Relaxed crystal structures

MoSi2 (P6222), relaxed in r2SCAN+rVV10:
{"group": "P6_222", "cell": {"a": 4.577, "c": 6.569}, "sites": [["Mo", "3c", 0.5, 0, 0], ["Si", "6i", 0.1639, 0.3278, 0]]}

HfGe2 (P6222), relaxed in r2SCAN+rVV10:
{"group": "P6_222", "cell": {"a": 5.084, "c": 6.997}, "sites": [["Hf", "3c", 0.5, 0, 0], ["Ge", "6i", 0.1643, 0.3286, 0]]}

HfGe2 (P6222), relaxed in PBEsol:
{"group": "P6_222", "cell": {"a": 5.062, "c": 6.988}, "sites": [["Hf", "3c", 0.5, 0, 0], ["Ge", "6i", 0.1648, 0.3296, 0]]}

HfPd2 (P6222), relaxed in r2SCAN+rVV10:
{"group": "P6_222", "cell": {"a": 4.923, "c": 7.092}, "sites": [["Hf", "3c", 0.5, 0, 0], ["Pd", "6i", 0.1665, 0.333, 0]]}

ZrPd2 (P6222), relaxed in r2SCAN+rVV10:
{"group": "P6_222", "cell": {"a": 4.948, "c": 7.16}, "sites": [["Zr", "3c", 0.5, 0, 0], ["Pd", "6i", 0.1652, 0.3304, 0]]}

TaAu2 (P6222), relaxed in PBEsol:
{"group": "P6_222", "cell": {"a": 4.863, "c": 7.558}, "sites": [["Ta", "3c", 0.5, 0, 0], ["Au", "6i", 0.165, 0.33, 0]]}

ScPd2 (P6222), relaxed in PBEsol:
{"group": "P6_222", "cell": {"a": 4.929, "c": 6.903}, "sites": [["Sc", "3c", 0.5, 0, 0], ["Pd", "6i", 0.17, 0.34, 0]]}

ScPd2 (P6222), relaxed in r2SCAN+rVV10:
{"group": "P6_222", "cell": {"a": 4.948, "c": 6.926}, "sites": [["Sc", "3c", 0.5, 0, 0], ["Pd", "6i", 0.17, 0.34, 0]]}

ZrSi2 (P6222), relaxed in r2SCAN+rVV10:
{"group": "P6_222", "cell": {"a": 4.992, "c": 6.893}, "sites": [["Zr", "3c", 0.5, 0, 0], ["Si", "6i", 0.157, 0.314, 0]]}
